Relaxed structures: amorphous SiO2/HfO2 with an oxide layer of 75% Cs and 25% Ba

Each slab has the added oxide between SiO2 below and HfO2 above. Learned potentials melted, quenched and relaxed it. DFT then relaxed only its middle, for up to 12 steps.

A slab (Ba2Cs6Hf24O101Si24), relaxed in r2SCAN:
157
Lattice="10.5 0 0 0 10.5 0 0 0 30" pbc="T T F"
O 8.595 2.858 5.052
O 0.786 3.398 5.228
O 10.207 0.818 5.316
O 5.875 2.416 5.373
O 2.65 5.409 5.391
O 3.262 2.797 5.527
O 3.583 8.041 5.6
O 1.741 9.798 5.592
Si 10.053 2.413 5.654
O 4.184 0.282 5.812
Si 2.167 3.931 5.931
Si 7.246 3.088 5.953
O 9.866 8.601 6.01
Si 4.482 1.883 6.057
Si 0.245 10.005 6.126
O 7.181 4.684 6.236
O 5.073 6.066 6.164
Si 3.532 6.531 6.204
O 7.477 7.368 6.202
Si 3.209 9.513 6.188
Si 6.567 6.095 6.739
Si 8.673 8.107 7.034
O 10.048 2.59 7.264
O 7.49 2.323 7.362
O 4.572 2.184 7.647
O 2.063 4.099 7.566
O 2.935 6.519 7.725
O 0.291 10.341 7.717
O 3.147 9.309 7.79
O 8.343 9.506 7.829
Si 8.811 2.454 8.284
O 8.938 7.068 8.303
O 6.499 6.269 8.36
Si 2.335 5.307 8.637
Si 9.527 10.202 8.726
Si 4.966 1.725 9.125
O 4.974 0.118 9.168
O 9.014 1.15 9.204
O 8.968 3.726 9.241
Si 3.729 9.575 9.281
Si 7.676 6.742 9.353
O 1.02 5.79 9.466
O 6.395 2.233 9.744
O 3.479 5.017 9.755
O 4.389 8.285 9.995
O 9.863 9.336 10.017
O 3.852 2.311 10.132
O 6.928 7.864 10.226
O 2.552 10.168 10.205
O 8.023 5.667 10.515
Si 8.812 4.283 10.729
Si 0.728 5.981 11.063
Si 5.514 7.879 11.091
Si 6.848 1.99 11.289
Si 3.616 5.376 11.333
O 7.441 0.526 11.538
O 10.218 4.716 11.457
O 0.054 7.371 11.5
O 7.97 3.178 11.616
O 4.884 6.4 11.62
Si 10.157 8.957 11.555
Si 3.933 2.387 11.75
O 2.159 5.921 11.833
Si 2.462 10.198 11.864
O 0.816 9.949 12.124
O 5.499 2.126 12.2
O 3.763 3.969 12.162
O 2.83 1.32 12.284
O 6.104 8.777 12.328
O 8.818 9.065 12.465
O 3.344 9.139 12.566
Si 7.358 9.809 12.647
Cs 0.02 1.835 13.87
Cs 6.48 4.764 13.963
O 7.216 10.463 14.087
Cs 3.636 7.952 15.095
Hf 6.611 0.334 15.999
O 2.356 1.461 16.036
O 5.562 2.142 16.155
O 4.855 5.141 16.165
O 4.811 10.119 16.266
Cs 9.193 6.752 16.516
O 10.474 2.62 16.583
O 7.714 4.153 16.825
O 10.329 9.869 16.775
O 7.423 9.206 16.851
Ba 2.248 4.539 17.048
O 7.963 1.292 17.233
Hf 0.879 0.923 17.271
Hf 3.945 1.135 17.31
Hf 5.711 3.843 17.258
Hf 9.012 3.084 17.857
O 3.939 3.083 18.143
Hf 8.746 9.948 18.1
O 0.075 4.546 18.389
O 2.392 0.385 18.45
O 5.255 0.74 18.794
O 9.98 1.152 18.928
O 3.421 5.79 18.919
O 9.21 8.145 18.941
Cs 5.747 7.691 19.046
O 6.038 4.226 19.25
O 8.702 3.78 19.78
O 7.71 10.331 19.896
Hf 4.024 4.392 20.103
O 2.072 3.767 20.286
Hf 0.165 4.307 20.358
Cs 2.422 8.076 20.419
Hf 5.919 0.815 20.605
O 7.778 6.221 20.809
Hf 9.143 7.609 20.834
Hf 9.083 0.981 20.885
Ba 2.368 1.273 20.855
Hf 7.048 4.349 20.983
O 7.452 2.155 21.185
O 4.835 2.517 21.207
O 0.006 6.175 21.179
O 10.435 2.459 21.337
O 5.2 5.541 21.286
O 10.017 9.584 21.309
O 5.05 9.728 21.318
O 3.649 0.768 22.963
O 8.9 0.774 22.957
O 3.646 4.271 22.961
O 8.894 4.273 22.958
O 3.648 7.771 22.964
O 8.897 7.765 22.961
O 6.177 0.768 23.15
O 0.925 0.766 23.159
O 0.923 4.268 23.163
O 6.173 4.268 23.151
O 0.925 7.762 23.162
O 6.175 7.769 23.152
Hf 5.059 2.517 23.442
Hf 10.311 2.517 23.445
Hf 5.059 6.018 23.441
Hf 5.059 9.518 23.445
Hf 10.312 9.515 23.444
Hf 10.309 6.015 23.451
Hf 2.396 0.765 24.548
Hf 7.646 0.768 24.54
Hf 2.397 4.266 24.549
Hf 7.643 4.267 24.542
Hf 7.644 7.766 24.543
Hf 2.397 7.764 24.551
O 3.689 2.517 24.915
O 8.937 2.52 24.913
O 3.692 6.018 24.917
O 8.938 6.017 24.922
O 3.69 9.52 24.92
O 8.938 9.521 24.911
O 1.248 2.516 24.975
O 6.496 2.518 24.968
O 1.25 6.015 24.981
O 6.497 6.018 24.966
O 1.248 9.514 24.974
O 6.498 9.518 24.969

A slab (Ba2Cs6Hf24O101Si24), relaxed in r2SCAN:
157
Lattice="10.5 0 0 0 10.5 0 0 0 30" pbc="T T F"
O 7.322 1.73 5.193
O 6.641 9.567 5.273
O 9.236 10.458 5.302
O 0.609 8.67 5.418
O 7.77 4.581 5.511
O 7.495 7.1 5.459
Si 7.697 0.242 5.746
O 1.306 0.767 5.662
O 10.034 6.24 5.725
O 2.22 6.694 5.919
O 4.83 7.526 5.861
Si 6.352 8.117 6.005
Si 0.179 10.134 5.957
O 3.028 2.708 6.132
Si 7.357 3.101 6.1
Si 8.454 5.959 6.101
O 4.219 4.967 6.221
Si 0.727 7.261 6.219
Si 3.73 6.478 6.485
O 5.844 3.1 6.717
Si 1.938 1.7 6.834
Si 4.263 3.494 6.888
O 8.655 2.882 7.028
O 7.672 0.173 7.38
O 0.671 2.4 7.635
O 6.643 8.289 7.588
O 0.143 10.117 7.587
O 8.443 6.073 7.734
O 0.541 7.594 7.819
O 2.887 0.908 7.92
O 3.634 6.554 8.083
Si 9.725 2.888 8.216
Si 7.491 9.409 8.389
O 3.903 3.24 8.48
Si 3.571 8.175 8.62
Si 0.024 8.908 8.667
O 10.012 4.357 8.851
O 8.896 8.789 8.889
Si 3.419 1.831 9.202
Si 8.942 5.565 9.207
O 9.092 1.82 9.251
O 6.561 9.931 9.549
O 4.763 1.315 10.023
O 7.564 5.284 10.035
O 0.895 9.079 9.989
O 2.172 2.09 10.193
O 4.008 8.196 10.176
O 9.844 6.45 10.256
Si 6.051 0.491 10.614
Si 9.036 1.343 10.793
Cs 2.711 5.283 10.932
O 6.259 7.418 11.134
O 9.524 10.378 11.137
O 7.348 1.369 11.158
Si 6.878 5.9 11.429
O 10.129 2.378 11.479
Si 4.999 8.37 11.469
Si 1.281 1.994 11.633
Si 0.526 9.486 11.583
O 5.44 9.953 11.736
Si 9.683 6.758 11.865
O 1.269 0.42 12.024
O 9.931 8.306 12.144
O 5.895 4.936 12.169
O 8.197 6.311 12.346
O 1.802 8.624 12.348
O 1.995 2.95 12.644
O 0.173 5.841 12.77
O 4.254 7.893 12.801
Cs 4.773 2.574 13.29
Si 2.769 8.172 13.55
Cs 7.714 9.248 13.726
Cs 8.632 3.55 13.937
O 2.358 6.59 13.926
Si 0.844 6.066 14.262
O 2.999 9.032 14.856
O 9.456 0.713 14.952
Cs 1.556 1.482 15.116
O 0.709 4.705 15.152
Cs 5.184 6.329 15.287
O 0.097 7.08 15.297
O 6.623 1.176 16.042
Hf 8.569 0.753 16.595
O 6.278 4.087 16.578
O 7.966 9.27 16.619
O 8.609 2.791 16.864
Hf 0.303 5.76 16.905
O 3.565 1.975 17.043
O 8.371 6.15 16.963
Hf 5.559 2.308 17.193
O 2.223 5.874 17.239
Ba 3.348 9.086 17.526
Hf 8.561 7.926 17.828
Hf 7.828 4.378 17.851
O 10.453 7.4 18.247
O 9.964 4.418 18.282
O 9.618 0.342 18.36
O 4.921 0.663 18.433
O 4.829 7.032 18.393
O 4.15 3.865 18.791
O 6.734 2.748 18.875
Hf 3.233 5.82 18.936
Hf 3.276 1.795 19.127
O 2.123 0.121 19.169
O 7.472 8.212 19.408
O 6.954 5.285 19.52
O 2.425 7.618 19.544
O 1.458 2.486 19.618
Hf 0.318 0.516 19.931
Ba 6.939 0.275 20.07
O 1.661 5.278 20.062
Hf 5.834 7.304 20.099
Hf 0.162 3.932 20.164
Hf 5.612 3.905 20.195
Hf 0.633 7.273 20.224
O 4.948 8.974 20.641
O 10.207 9.132 20.605
O 4.554 2.148 20.697
O 9.67 2.123 20.694
O 4.582 5.654 20.698
O 9.774 5.722 20.735
O 0.597 0.365 22.336
O 5.846 0.366 22.326
O 0.596 3.863 22.332
O 5.844 3.868 22.326
O 0.597 7.369 22.331
O 5.845 7.365 22.324
O 3.318 0.369 22.518
O 8.571 0.366 22.526
O 3.315 3.866 22.517
O 8.569 3.868 22.525
O 3.319 7.367 22.525
O 8.568 7.369 22.52
Hf 4.434 2.118 22.805
Hf 9.686 2.117 22.817
Hf 4.432 5.616 22.807
Hf 9.682 5.62 22.811
Hf 4.435 9.118 22.805
Hf 9.687 9.117 22.816
Hf 1.853 0.366 23.917
Hf 7.098 0.365 23.912
Hf 1.848 3.865 23.915
Hf 7.096 3.866 23.912
Hf 1.848 7.366 23.916
Hf 7.095 7.366 23.91
O 0.554 2.118 24.293
O 2.998 2.117 24.334
O 5.802 2.119 24.279
O 8.243 2.116 24.338
O 0.551 5.621 24.284
O 2.993 5.613 24.336
O 5.798 5.617 24.282
O 8.241 5.619 24.335
O 0.556 9.116 24.291
O 2.999 9.12 24.335
O 5.803 9.118 24.28
O 8.245 9.114 24.338

A slab (Ba2Cs6Hf24O101Si24), relaxed in r2SCAN:
157
Lattice="10.5 0 0 0 10.5 0 0 0 30" pbc="T T F"
O 2.17 0.05 5.095
O 4.675 0.869 5.121
O 9.89 1.242 5.055
O 7.197 1.579 5.298
O 4.207 8.718 5.457
O 5.341 3.475 5.576
Si 0.76 0.581 5.748
Si 3.661 10.243 5.725
Si 5.706 1.906 5.84
O 4.379 6.017 5.834
O 2.787 3.875 5.937
Si 8.631 1.666 6.048
Si 4.265 4.461 6.29
Si 4.683 7.5 6.447
O 0.191 9.733 6.455
O 8.65 3.185 6.637
O 0.354 4.46 6.605
O 1.183 1.843 6.673
O 6.298 7.531 6.709
Si 1.56 3.396 6.884
O 8.454 5.859 7.012
Si 9.352 4.511 7.241
O 8.646 0.603 7.29
O 3.704 10.429 7.35
O 5.608 1.663 7.457
Si 7.62 7.162 7.596
O 8.622 8.437 7.593
Si 9.533 9.768 7.597
O 3.813 7.754 7.803
O 4.452 4.374 7.914
Si 4.726 0.668 8.38
O 2.054 3.38 8.43
O 9.582 4.357 8.837
O 6.892 6.659 8.92
O 1.769 8.735 8.901
Si 3.571 3.409 8.996
Si 3.042 7.804 9.148
O 10.043 9.859 9.153
O 4.018 1.853 9.268
O 5.52 10.119 9.323
O 2.823 6.251 9.467
Si 0.837 9.38 10.043
Si 9.399 4.827 10.435
O 3.894 8.405 10.382
O 3.603 4.063 10.479
Si 6.652 6.563 10.499
O 1.449 0.21 10.724
Si 5.254 9.207 10.704
Si 3.563 5.657 10.787
O 0.123 5.8 10.801
O 7.951 5.616 10.908
O 5.2 5.939 10.944
O 6.524 8.157 10.918
Cs 7.935 0.538 11.196
O 0.651 8.256 11.175
O 9.521 3.49 11.328
O 2.551 6.248 11.916
Si 0.907 6.755 11.891
O 5.11 10.227 11.909
Si 1.419 0.88 12.205
O 2.333 2.207 12.388
O 10.367 1.325 12.509
Cs 5.463 2.866 12.817
Si 9.772 2.856 12.855
O 1.891 10.301 13.334
O 0.445 6.786 13.371
O 8.412 2.819 13.556
O 0.497 3.586 13.636
Si 5.337 9.792 13.587
Si 2.066 3.096 13.799
O 4.816 8.306 13.76
O 6.819 10.284 13.861
O 3.159 4.195 14.055
O 4.272 0.388 14.34
Cs 8.121 5.702 14.362
Cs 9.607 9.219 14.384
Si 2.686 0.341 14.696
Ba 3.025 6.803 14.686
O 2.106 1.875 14.946
O 2.301 9.928 15.935
Cs 6.535 1.543 16.342
O 1.395 7.326 16.639
O 6.6 4.761 16.901
O 9.482 5.655 16.885
O 8.906 10.288 16.891
O 4.147 7.902 17.393
Ba 10.311 1.867 17.488
Hf 2.408 8.881 17.706
Hf 7.87 5.507 18.035
Hf 0.543 6.22 17.998
O 7.051 7.592 18.077
Hf 8.413 9.25 18.403
O 1.059 10.248 18.644
O 8.744 3.651 18.683
O 1.199 4.36 18.728
Cs 4.348 4.461 18.668
O 3.864 9.982 18.799
O 6.62 10.21 18.841
O 9.589 7.42 18.871
Hf 5.347 8.433 18.913
O 1.819 7.42 19.137
O 9.101 0.159 19.723
O 4.498 7.033 20.056
O 7.711 5.533 20.249
O 2.291 1.833 20.416
Hf 0.492 0.045 20.489
Hf 3.692 0.33 20.634
Hf 8.655 3.663 20.646
Hf 1.429 3.76 20.631
O 7.672 8.648 20.613
Hf 7.006 0.226 20.811
Hf 8.889 7.183 20.761
O 7.603 2.1 20.931
Hf 2.769 7.299 20.89
O 2.303 9.364 21.044
O 5.213 1.534 21.123
O 10.384 2.28 21.059
O 10.256 5.207 21.132
O 2.49 5.336 21.088
O 5.233 9.379 21.084
O 10.313 8.772 21.238
O 3.762 0.208 22.811
O 9.012 0.206 22.805
O 3.771 3.701 22.81
O 9.022 3.695 22.806
O 3.764 7.211 22.814
O 9.015 7.205 22.807
O 1.04 0.206 23.005
O 6.29 0.204 23.007
O 1.049 3.703 22.998
O 6.298 3.703 22.998
O 1.042 7.205 23.005
O 6.29 7.206 23.008
Hf 5.177 1.955 23.294
Hf 10.427 1.955 23.291
Hf 5.182 5.452 23.295
Hf 10.433 5.451 23.289
Hf 5.175 8.957 23.299
Hf 10.427 8.956 23.291
Hf 2.51 0.206 24.395
Hf 7.763 0.204 24.391
Hf 2.514 3.703 24.393
Hf 7.766 3.7 24.389
Hf 2.513 7.205 24.396
Hf 7.765 7.203 24.392
O 9.056 1.95 24.764
O 1.363 1.958 24.82
O 3.806 1.956 24.768
O 6.615 1.956 24.819
O 9.06 5.449 24.758
O 1.369 5.452 24.819
O 3.809 5.454 24.764
O 6.621 5.451 24.819
O 1.363 8.956 24.819
O 3.804 8.96 24.771
O 6.616 8.954 24.822
O 9.056 8.955 24.762

A slab (Ba2Cs6Hf24O101Si24), relaxed in r2SCAN:
157
Lattice="10.5 0 0 0 10.5 0 0 0 30" pbc="T T F"
O 2.688 8.373 5.07
O 5.634 8.903 5.109
O 8.114 7.74 5.167
O 8.917 5.226 5.402
O 0.233 7.231 5.391
O 9.83 2.774 5.614
O 2.514 5.866 5.739
O 7.098 3.295 5.818
Si 9.237 6.753 5.83
Si 4.132 8.754 5.771
O 1.936 1.716 5.89
Si 1.753 7.309 5.917
Si 7.04 8.724 5.913
O 4.581 2.198 6.079
Si 8.638 3.799 6.115
O 4.945 4.82 6.06
O 7.721 10.191 6.133
Si 0.407 1.832 6.441
O 3.812 10.216 6.379
O 10.269 0.332 6.486
Si 5.612 3.394 6.483
Si 3.354 1.25 6.591
Si 3.883 5.871 6.635
O 4.424 7.41 6.659
Si 8.854 0.055 7.245
O 6.888 8.104 7.435
O 9.16 6.843 7.452
O 1.863 7.658 7.536
O 8.757 3.938 7.742
O 0.353 2.418 7.98
O 8.46 1.379 8.095
O 5.71 3.415 8.088
O 3.043 1.366 8.159
O 3.432 5.638 8.19
Si 8.254 7.881 8.307
O 9.001 9.326 8.29
Si 9.342 2.672 8.573
Si 2.546 6.866 8.815
Si 2.977 0.736 9.646
O 3.629 7.784 9.599
Si 5.878 3.411 9.699
O 7.582 7.572 9.73
O 1.721 10.231 9.802
O 1.557 6.223 9.914
O 4.415 0.022 10.021
O 9.328 3.092 10.118
O 6.218 1.906 10.247
O 7.051 4.402 10.217
O 4.502 3.916 10.428
O 9.297 5.782 10.593
O 2.779 1.938 10.713
O 0.085 8.346 10.765
Si 5.678 0.527 10.922
Si 8.562 4.327 10.914
O 6.889 9.895 10.916
Si 7.042 8.275 11.082
Si 3.847 7.841 11.201
Si 1.212 9.53 11.209
Si 3.349 3.277 11.382
Si 9.768 7.098 11.438
Si 1.821 5.846 11.479
O 5.486 7.849 11.525
O 2.054 4.254 11.611
O 2.719 8.892 11.741
O 3.285 6.461 11.919
O 8.316 7.771 12.064
O 0.534 6.418 12.335
O 0.607 10.412 12.342
O 5.271 0.74 12.46
O 8.474 4.053 12.46
O 3.973 3.013 12.849
Cs 8.42 0.592 13.415
Ba 6.304 4.738 13.55
Si 4.683 1.713 13.72
Cs 0.861 2.676 13.96
O 5.939 2.385 14.446
Cs 1.874 9.007 14.547
O 3.603 0.966 14.592
O 6.261 6.477 15.383
O 9.781 10.391 15.954
O 0.98 4.299 16.406
O 9.606 6.95 16.366
Cs 5.152 9.557 16.405
Hf 7.52 6.654 16.803
Cs 3.844 4.848 16.884
Hf 9.912 8.919 17.116
O 8.174 4.825 17.249
O 7.773 8.597 17.362
Cs 2.052 1.393 17.461
Hf 10.326 5.288 17.496
O 1.391 8.913 17.481
Ba 8.086 1.51 18.06
O 1.038 6.424 18.691
O 6.555 6.54 18.698
O 3.859 6.848 18.805
O 9.659 3.664 18.856
O 3.647 9.813 18.898
O 9.408 9.862 18.879
O 6.461 3.206 19.127
Hf 2.417 8.178 19.08
O 8.999 6.639 19.172
O 6.543 10.268 19.296
Hf 7.735 4.868 19.409
Hf 7.658 8.496 19.48
O 0.977 1.379 20.174
Hf 4.887 10.006 20.427
Hf 4.966 6.607 20.457
O 0.953 8.44 20.483
Hf 10.493 3.127 20.629
Hf 0.005 6.506 20.554
Hf 10.342 10.277 20.629
Hf 5.142 3.34 20.674
O 6.135 8.246 20.728
O 1.016 4.791 20.788
O 4.312 1.455 20.862
O 3.826 4.779 20.887
O 6.329 5.061 20.863
O 9.039 1.392 21.016
O 3.639 8.287 21.013
O 8.97 4.817 21.055
O 8.919 8.522 21.064
O 4.91 3.135 22.677
O 10.161 3.127 22.68
O 4.916 6.627 22.677
O 10.165 6.63 22.677
O 4.915 10.125 22.68
O 10.164 10.127 22.679
O 2.385 3.128 22.875
O 7.635 3.128 22.873
O 2.391 6.63 22.869
O 7.64 6.63 22.876
O 2.388 10.129 22.875
O 7.638 10.127 22.871
Hf 3.501 1.379 23.164
Hf 8.752 1.379 23.163
Hf 3.503 4.879 23.161
Hf 8.752 4.878 23.163
Hf 3.507 8.379 23.163
Hf 8.756 8.379 23.164
Hf 0.915 3.127 24.263
Hf 6.164 3.128 24.261
Hf 0.922 6.628 24.258
Hf 6.169 6.628 24.263
Hf 0.919 10.126 24.263
Hf 6.172 10.127 24.261
O 4.875 1.384 24.632
O 10.124 1.379 24.636
O 4.872 4.881 24.638
O 10.125 4.881 24.634
O 4.88 8.377 24.637
O 10.13 8.38 24.637
O 2.064 1.377 24.69
O 7.315 1.377 24.686
O 2.065 4.879 24.684
O 7.314 4.877 24.687
O 2.071 8.377 24.686
O 7.321 8.38 24.689

A slab (Ba2Cs6Hf24O101Si24), relaxed in r2SCAN:
157
Lattice="10.5 0 0 0 10.5 0 0 0 30" pbc="T T F"
O 8.064 9.692 5.02
O 6.904 7.275 5.261
O 8.141 2.042 5.461
O 1.685 6.778 5.531
O 9.667 7.594 5.535
O 1.143 9.414 5.524
O 4.306 6.373 5.657
Si 8.178 8.204 5.725
O 1.596 1.596 5.838
O 2.412 4.269 5.899
Si 8.206 0.493 6.014
Si 0.683 7.931 6.059
O 10.346 3.455 6.213
Si 2.838 5.842 6.184
Si 5.647 7.048 6.313
Si 0.858 0.258 6.406
O 9.749 0.4 6.529
Si 1.409 3.101 6.471
Si 8.802 3.103 6.537
O 8.108 4.556 6.712
O 5.395 8.51 7.042
O 6.993 0.261 7.109
O 7.948 8.412 7.345
O 6.148 6.028 7.461
O 0.767 7.976 7.689
O 2.857 6.079 7.778
Si 6.639 9.309 7.778
O 8.52 2.298 7.934
O 1.36 10.481 7.929
Si 7.375 5.182 8.03
O 1.627 2.932 8.059
Si 0.899 9.18 8.78
O 6.852 3.969 8.963
O 8.373 6.027 9.023
O 4.205 3.89 9.092
Si 2.801 3.047 9.237
Si 2.593 6.839 9.241
O 6.102 9.482 9.295
O 2.321 8.482 9.387
O 3.122 1.51 9.617
O 10.151 9.392 9.735
Ba 9.533 2.527 9.981
Si 5.584 4.333 9.986
O 3.934 6.429 10.101
O 1.371 6.309 10.224
O 1.866 3.585 10.454
O 6.371 5.713 10.568
Si 7.968 6.171 10.623
Si 5.593 9.544 10.844
Si 2.904 0.761 11.037
O 1.435 0.019 11.08
O 8.141 7.68 11.198
O 4.254 10.411 11.173
Si 0.127 9.573 11.296
O 5.236 3.591 11.405
O 8.948 5.06 11.387
O 5.255 8.13 11.511
Si 4.287 6.883 11.656
O 6.878 10.05 11.66
Si 1.348 6.843 11.787
O 0.52 8.205 11.967
Si 1.926 3.285 12.072
O 9.318 10.074 12.053
O 2.644 1.826 12.232
O 2.832 7.248 12.278
Si 7.993 8.976 12.283
O 0.338 3.368 12.439
O 4.938 5.846 12.703
O 2.966 4.286 12.753
Si 4.619 4.253 12.834
Si 9.882 4.757 12.8
O 0.595 5.844 12.768
Cs 7.752 2.008 13.415
O 7.813 8.571 13.758
O 9.011 4.556 14.047
O 5.186 3.548 14.105
Cs 10.119 9.391 15.424
O 6.591 1.544 15.604
Cs 5.609 9.382 15.864
Hf 5.113 2.637 16.029
Cs 7.364 6.188 15.967
O 2.984 2.946 16.07
Cs 2.677 5.951 16.36
O 10.216 7.001 16.926
O 1.092 0.72 17.147
O 5.54 4.072 17.224
O 4.442 1.091 17.442
O 4.832 7.295 17.511
Hf 2.612 1.88 17.605
Cs 9.79 4.075 17.816
O 9.516 9.456 18.335
Hf 0.028 7.611 18.676
Hf 0.201 0.395 18.981
O 1.389 6.13 19.023
O 1.26 2.29 19.118
O 6.671 5.774 19.104
O 1.427 9.242 19.124
O 5.788 9.422 19.126
O 6.576 2.356 19.162
Hf 5.443 4.129 19.241
O 3.834 2.717 19.429
Hf 5.226 7.372 19.353
Hf 5.261 0.767 19.511
O 4.088 5.482 19.798
O 9.124 1.235 19.942
O 9.093 6.971 19.9
O 3.575 0.454 20.539
O 3.621 7.819 20.517
Ba 8.045 9.333 20.496
O 8.87 4.094 20.593
Hf 2.345 6 20.697
Hf 2.334 2.291 20.796
Hf 7.814 2.438 20.803
Hf 7.795 5.783 20.806
Hf 2.39 9.29 20.865
O 1.102 0.586 21.173
O 6.382 0.814 21.236
O 1.63 4.123 21.245
O 6.325 4.082 21.211
O 6.468 7.383 21.227
O 1.16 7.644 21.324
O 2.373 2.358 22.923
O 7.629 2.354 22.931
O 7.628 5.848 22.927
O 2.377 5.853 22.923
O 2.373 9.351 22.922
O 7.622 9.357 22.93
O 5.098 2.354 23.116
O 10.349 2.358 23.127
O 5.101 5.854 23.124
O 10.35 5.857 23.119
O 5.097 9.356 23.125
O 10.343 9.354 23.114
Hf 0.959 0.604 23.403
Hf 6.213 0.606 23.414
Hf 0.964 4.108 23.408
Hf 6.215 4.103 23.411
Hf 0.963 7.607 23.404
Hf 6.211 7.605 23.411
Hf 3.625 2.353 24.507
Hf 8.877 2.355 24.517
Hf 3.625 5.853 24.51
Hf 8.879 5.854 24.512
Hf 3.622 9.354 24.509
Hf 8.877 9.353 24.511
O 2.326 0.604 24.875
O 4.768 0.608 24.935
O 7.579 0.608 24.89
O 10.021 0.6 24.931
O 2.328 4.109 24.885
O 4.77 4.099 24.93
O 7.58 4.104 24.889
O 10.023 4.109 24.936
O 2.33 7.606 24.879
O 4.771 7.603 24.935
O 7.582 7.603 24.881
O 10.024 7.606 24.932

A slab (Ba2Cs6Hf24O101Si24), relaxed in r2SCAN:
157
Lattice="10.5 0 0 0 10.5 0 0 0 30" pbc="T T F"
O 3.106 8.949 5.005
O 0.48 10.253 5.034
O 5.95 8.423 5.156
O 4.925 0.256 5.485
O 8.492 9.428 5.593
O 8.967 1.576 5.734
Si 4.584 9.181 5.683
Si 1.683 9.349 5.728
O 7.892 6.78 5.831
Si 9.61 0.079 5.912
Si 7.364 8.308 6
O 0.907 7.991 6.121
O 6.48 2.259 6.248
O 8.209 4.13 6.424
O 10.202 5.732 6.544
Si 5.309 1.259 6.689
Si 8.014 2.541 6.656
Si 8.597 5.654 6.775
O 2.145 10.183 7.04
O 3.987 2.076 7.058
Si 0.682 6.831 7.199
O 4.511 8.769 7.277
O 10.131 0.107 7.47
O 2.105 6.207 7.571
O 7.072 8.589 7.583
Si 1.116 0.447 8.033
O 5.833 0.377 7.952
O 1.533 2.036 8.018
O 8.243 2.182 8.228
Si 5.747 9.278 8.222
Si 3.064 2.583 8.256
O 3.358 4.165 8.324
O 8.265 6.064 8.325
O 0.012 7.313 8.604
Si 2.675 5.5 8.891
Si 9.365 6.524 9.453
O 1.188 10.297 9.473
O 3.576 1.984 9.666
O 5.678 8.908 9.749
Si 8.711 2.01 9.775
O 3.509 6.543 9.838
O 1.53 4.919 9.87
O 10.076 2.783 10.11
O 8.867 0.445 10.28
Cs 6.077 5.036 10.287
O 9.684 5.204 10.259
O 8.68 7.622 10.423
O 7.521 2.542 10.798
Si 0.435 4.065 10.782
O 1.77 8.257 11.018
Si 1.535 9.853 10.968
Si 2.952 1.921 11.176
Si 3.038 7.244 11.297
Si 5.574 8.965 11.348
O 1.721 2.919 11.358
O 2.728 0.317 11.462
O 4.138 8.396 11.732
Si 9.277 0.075 11.822
O 6.579 7.824 11.949
O 5.768 10.466 11.88
Si 8.208 7.765 11.959
O 0.333 10.25 11.959
O 4.185 2.208 12.205
Si 7.751 2.488 12.425
O 0.098 4.494 12.371
O 2.973 6.291 12.531
O 8.585 9.258 12.463
O 8.91 1.381 12.734
O 8.748 6.54 12.846
Si 5.135 1.074 12.948
O 8.09 3.996 12.877
O 6.45 2.043 13.27
Si 9.34 5.034 13.264
O 4.516 0.381 14.21
Cs 2.213 4.336 14.291
Ba 3.735 8.299 14.517
O 9.618 5.005 14.816
Cs 6.192 4.579 15.081
O 5.97 7.829 15.535
O 1.677 6.822 15.847
Cs 6.716 0.358 16.23
Ba 9.505 6.856 16.731
O 4.176 6.146 16.978
Cs 10.287 2.553 17.171
Hf 5.782 7.317 17.349
O 7.493 2.953 17.391
O 7.11 5.807 17.47
Hf 2.494 7.147 17.521
O 3.915 8.749 17.634
O 0.879 8.532 17.829
Cs 3.693 3.489 18.011
O 7.367 8.586 17.999
Hf 7.462 4.244 18.77
O 2.043 5.758 18.926
O 9.205 5.207 19.155
O 9.386 0.107 19.348
O 2.324 0.202 19.325
O 5.699 4.715 19.523
O 5.826 10.393 19.501
Hf 4.017 9.33 19.594
Hf 0.653 9.373 19.552
O 4.909 7.552 19.776
Hf 7.806 9.163 19.787
O 9.686 8.069 20.084
O 2.261 8.206 20.293
O 7.581 2.383 20.375
O 0.568 2.37 20.516
O 4.084 2.284 20.607
Hf 2.241 6.263 20.814
O 7.371 7.488 20.767
Hf 5.843 1.334 20.918
Hf 9.351 1.401 20.928
Hf 5.776 6.111 20.897
Hf 9.15 6.247 20.852
Hf 2.298 1.381 20.965
O 7.594 0.001 21.433
O 7.56 5.091 21.441
O 3.921 5.384 21.443
O 0.503 5.498 21.411
O 4.005 10.372 21.433
O 0.553 10.472 21.438
O 2.268 1.178 23.052
O 5.769 1.178 23.055
O 9.269 1.179 23.055
O 2.27 6.43 23.061
O 5.769 6.426 23.058
O 9.273 6.43 23.058
O 5.773 9.149 23.25
O 2.273 3.903 23.25
O 5.772 3.899 23.252
O 9.273 3.903 23.255
O 2.272 9.151 23.253
O 9.271 9.151 23.252
Hf 0.522 5.018 23.543
Hf 4.023 5.017 23.541
Hf 7.522 5.015 23.54
Hf 0.521 10.266 23.536
Hf 4.023 10.264 23.535
Hf 7.523 10.266 23.538
Hf 2.272 2.428 24.638
Hf 5.771 2.427 24.641
Hf 9.272 2.428 24.641
Hf 2.271 7.68 24.646
Hf 5.771 7.679 24.642
Hf 9.271 7.679 24.642
O 0.521 1.133 25.008
O 4.021 1.132 25.006
O 7.522 1.132 25.012
O 0.521 6.384 25.017
O 4.023 6.383 25.014
O 7.522 6.383 25.011
O 0.524 3.573 25.065
O 4.021 3.574 25.066
O 7.52 3.573 25.067
O 0.521 8.827 25.065
O 4.023 8.825 25.066
O 7.52 8.824 25.066
